Crystal record: Li2Zn2PSb (R3m)

This crystal was built from Li2Cd2PSb (R3m; itself a constructed crystal) by replacing Cd by Zn.

PBEsol: plane-wave DFT (our DFT code), gave the structure
HSE06: hybrid DFT (our DFT code), relaxed for itself
SevenNet-0: machine-learned potential, relaxed for itself

Computing times, on virtual CPUs of a shared AMD EPYC server
Method | k-points | One run
PBEsol (our DFT code) | 10×10×10 | 50 s on 1 CPU
r2SCAN (our DFT code) | 10×10×10 | 36 s on 1 CPU
revPBE0 (VASP) | 4×4×4 | not given
HSE06 (our DFT code) | 10×10×10 | 44 s on 12 CPUs
HSE06 (VASP) | 10×10×10 | not given
RPA@r2SCAN (VASP) | n/a | not given
SevenNet-0 | n/a | under 1 s on 1 CPU
One run is the wall time to compute the 6-atom cell from scratch, at fixed geometry with those k-points, plus any analysis of its bands, orbitals and charges, which differs between methods. HSE06 (VASP) takes its exact exchange from every second k-point along each axis. Semilocal runs correct the energies, forces and stresses of revPBE0 (VASP) for a coarse k-mesh, and a single run's time leaves them out. The RPA's time for a cell covers about twenty starts of its program, on the primitive cell and several k-meshes, which count as one run.

Spin-orbit coupling is left out of the properties listed below, though the crystal holds Sb. The formation energy's elemental references include orthorhombic P.

The crystal is trigonal, R3m (No. 160, hexagonal axes), with a = 4.241 Å, c = 20.763 Å. Its sites are Li 3a (0, 0, 0.9989), 3a (0, 0, 0.5140); P 3a (0, 0, 0.8810); Zn 3a (0, 0, 0.7640), 3a (0, 0, 0.2523); Sb 3a (0, 0, 0.3831).

Band gap (eV): PBEsol gives 0.08, HSE06 gives 0.77
Formation energy (eV/atom): PBEsol gives −0.405, HSE06 gives −0.507, SevenNet-0 gives −0.417
Volume per atom (Å³): PBEsol gives 17.96, HSE06 gives 18.54, SevenNet-0 gives 18.97
Bulk modulus (GPa): PBEsol gives 56, SevenNet-0 gives 41
Harmonic-mean electron mass (m_e): HSE06 gives 0.139
Harmonic-mean hole mass (m_e): HSE06 gives 0.17

The PBEsol gap is so narrow that the bands may be crossed or inverted. revPBE0 typically makes a semiconductor's gap 0.6 eV too wide. The hybrid revPBE0 in the program VASP disagrees on the band gap, giving 1.47 eV. TM in the program VASP has no result, as its relaxation didn't settle in 14 steps.

At 0 K, PBEsol finds no imaginary vibration at the zone centre. The RPA's numerical error is about 5 meV per atom in a crystal with a clear gap and 15 in one without, or at times three times that, so it doesn't resolve smaller differences. In RPA@r2SCAN (VASP), at the PBEsol geometry and so with some strain energy, this crystal's formation energy from the elements is −0.514 eV/atom.